Relaxed crystal structures

TaWCN (Pmm2), relaxed in r2SCAN:
{"group": "Pmm2", "cell": {"a": 2.933, "b": 2.855, "c": 5.069}, "sites": [["Ta", "1a", 0, 0, 0], ["W", "1c", 0.5, 0, 0.4985], ["C", "1b", 0, 0.5, 0.3362], ["N", "1d", 0.5, 0.5, 0.832]]}

Ta2W2C3N (Cmm2), relaxed in r2SCAN:
{"group": "Cmm2", "cell": {"a": 5.897, "b": 5.709, "c": 5.113}, "sites": [["Ta", "4c", 0.25, 0.25, 0], ["W", "4e", 0, 0.2514, 0.5001], ["C", "4d", 0.2499, 0, 0.3383], ["C", "2b", 0, 0.5, 0.8254], ["N", "2a", 0, 0, 0.832]]}

B9C3N8 (P-4m2), relaxed in r2SCAN:
{"group": "P-4m2", "cell": {"a": 2.543, "c": 18.351}, "sites": [["C", "1a", 0, 0, 0], ["C", "2g", 0, 0.5, 0.048], ["B", "2f", 0.5, 0.5, 0.1063], ["N", "2g", 0, 0.5, 0.8452], ["B", "2e", 0, 0, 0.2045], ["N", "2g", 0, 0.5, 0.2537], ["B", "2f", 0.5, 0.5, 0.303], ["N", "2g", 0, 0.5, 0.6478], ["B", "2e", 0, 0, 0.4015], ["N", "2g", 0, 0.5, 0.4507], ["B", "1c", 0.5, 0.5, 0.5]]}

B18C5N17 (I-4), relaxed in r2SCAN:
{"group": "I-4", "cell": {"a": 8.086, "c": 14.47}, "sites": [["C", "8g", 0.0986, 0.1965, -0.0001], ["C", "4e", 0, 0, 0.1233], ["C", "8g", 0.1464, 0.0485, 0.0612], ["B", "8g", 0.4495, 0.1495, 0.0611], ["B", "8g", 0.7496, 0.252, 0.0635], ["B", "8g", 0.0486, 0.3508, 0.0638], ["B", "8g", 0.3503, 0.4491, 0.0626], ["B", "8g", 0.0518, 0.8474, 0.1879], ["B", "8g", 0.3493, 0.9479, 0.1873], ["B", "8g", 0.2474, 0.2491, 0.187], ["B", "8g", 0.5488, 0.3501, 0.1877], ["B", "8g", 0.151, 0.5485, 0.1881], ["N", "8g", 0.4016, 0.3, -0.0002], ["N", "4f", 0, 0.5, 0.0003], ["N", "4e", 0, 0, 0.6252], ["N", "8g", 0.2956, 0.0979, 0.1232], ["N", "8g", 0.5979, 0.2002, 0.1255], ["N", "8g", 0.8986, 0.3031, 0.1264], ["N", "8g", 0.2003, 0.3997, 0.1255], ["N", "2c", 0, 0.5, 0.25], ["N", "2d", 0, 0.5, 0.75], ["N", "8g", 0.0999, 0.1998, 0.2501], ["N", "8g", 0.3985, 0.2981, 0.2492]]}

B18C5N17 (I-4), relaxed in PBEsol:
{"group": "I-4", "cell": {"a": 8.075, "c": 14.45}, "sites": [["C", "8g", 0.0984, 0.1962, -0.0001], ["C", "4e", 0, 0, 0.1231], ["C", "8g", 0.1466, 0.0486, 0.0613], ["B", "8g", 0.4493, 0.1494, 0.0612], ["B", "8g", 0.7494, 0.2521, 0.0635], ["B", "8g", 0.0486, 0.3509, 0.0638], ["B", "8g", 0.3502, 0.4491, 0.0625], ["B", "8g", 0.0519, 0.8474, 0.188], ["B", "8g", 0.3493, 0.948, 0.1873], ["B", "8g", 0.2474, 0.249, 0.1869], ["B", "8g", 0.5488, 0.3501, 0.1877], ["B", "8g", 0.151, 0.5485, 0.1881], ["N", "8g", 0.4015, 0.3001, -0.0002], ["N", "4f", 0, 0.5, 0.0003], ["N", "4e", 0, 0, 0.6252], ["N", "8g", 0.2951, 0.0977, 0.123], ["N", "8g", 0.5978, 0.2001, 0.1255], ["N", "8g", 0.8985, 0.3031, 0.1264], ["N", "8g", 0.2003, 0.3997, 0.1254], ["N", "2c", 0, 0.5, 0.25], ["N", "2d", 0, 0.5, 0.75], ["N", "8g", 0.0998, 0.1997, 0.2501], ["N", "8g", 0.3984, 0.2981, 0.2491]]}

Ti4NbC4N (I4/m), relaxed in r2SCAN:
{"group": "I4/m", "cell": {"a": 6.873, "c": 4.334}, "sites": [["Nb", "2a", 0, 0, 0], ["Ti", "8h", 0.3997, 0.1981, 0], ["N", "2b", 0, 0, 0.5], ["C", "8h", 0.3994, 0.1978, 0.5]]}

Ta4WCN4 (C2), relaxed in r2SCAN:
{"group": "C2", "cell": {"a": 10.52, "b": 5.086, "c": 4.104, "beta": 102.48}, "sites": [["W", "2a", 0, 0, 0], ["Ta", "4c", 0.8007, 0.0015, 0.401], ["Ta", "4c", 0.5992, -0.0013, 0.8], ["C", "2b", 0, 0.167, 0.5], ["N", "4c", 0.8005, 0.165, 0.9036], ["N", "4c", 0.5999, 0.1677, 0.2983]]}

Ta4MoCN4 (C2), relaxed in r2SCAN:
{"group": "C2", "cell": {"a": 10.523, "b": 5.09, "c": 4.1, "beta": 102.59}, "sites": [["Mo", "2a", 0, 0, 0], ["Ta", "4c", 0.8012, 0.0027, 0.4023], ["Ta", "4c", 0.5992, -0.0015, 0.8008], ["C", "2b", 0, 0.1693, 0.5], ["N", "4c", 0.7991, 0.1671, 0.9041], ["N", "4c", 0.6003, 0.1655, 0.3008]]}

Nb4WCN4 (C2), relaxed in r2SCAN:
{"group": "C2", "cell": {"a": 10.54, "b": 5.106, "c": 4.11, "beta": 102.8}, "sites": [["W", "2a", 0, 0, 0], ["Nb", "4c", 0.8002, 0, 0.4], ["Nb", "4c", 0.5992, -0.0004, 0.8001], ["C", "2b", 0, 0.165, 0.5], ["N", "4c", 0.8027, 0.1628, 0.904], ["N", "4c", 0.5992, 0.1707, 0.2959]]}

TaWCN (Pmm2), relaxed in r2SCAN:
{"group": "Pmm2", "cell": {"a": 2.93, "b": 2.858, "c": 10.13}, "sites": [["Ta", "1a", 0, 0, 0], ["Ta", "1c", 0.5, 0, 0.2526], ["W", "1a", 0, 0, 0.5037], ["W", "1c", 0.5, 0, 0.7507], ["N", "1b", 0, 0.5, 0.1658], ["C", "1d", 0.5, 0.5, 0.4215], ["C", "1b", 0, 0.5, 0.6701], ["N", "1d", 0.5, 0.5, 0.9167]]}

TaWCN (P-6), relaxed in r2SCAN:
{"group": "P-6", "cell": {"a": 5.212, "c": 5.751}, "sites": [["Ta", "1a", 0, 0, 0], ["W", "1b", 0, 0, 0.5], ["Ta", "2h", "1/3", "2/3", 0.2537], ["W", "2i", "2/3", "1/3", 0.2568], ["N", "3j", 0.3934, 0.0069, 0], ["C", "3k", 0.3899, 0.0053, 0.5]]}

TaWCN (Cm), relaxed in r2SCAN:
{"group": "Cm", "cell": {"a": 7.662, "b": 2.929, "c": 5.082, "beta": 131.74}, "sites": [["Ta", "2a", 0, 0, 0], ["W", "2a", 0.5019, 0, 0.5084], ["C", "2a", 0.2466, 0, 0.9125], ["N", "2a", 0.7533, 0, 0.4249]]}
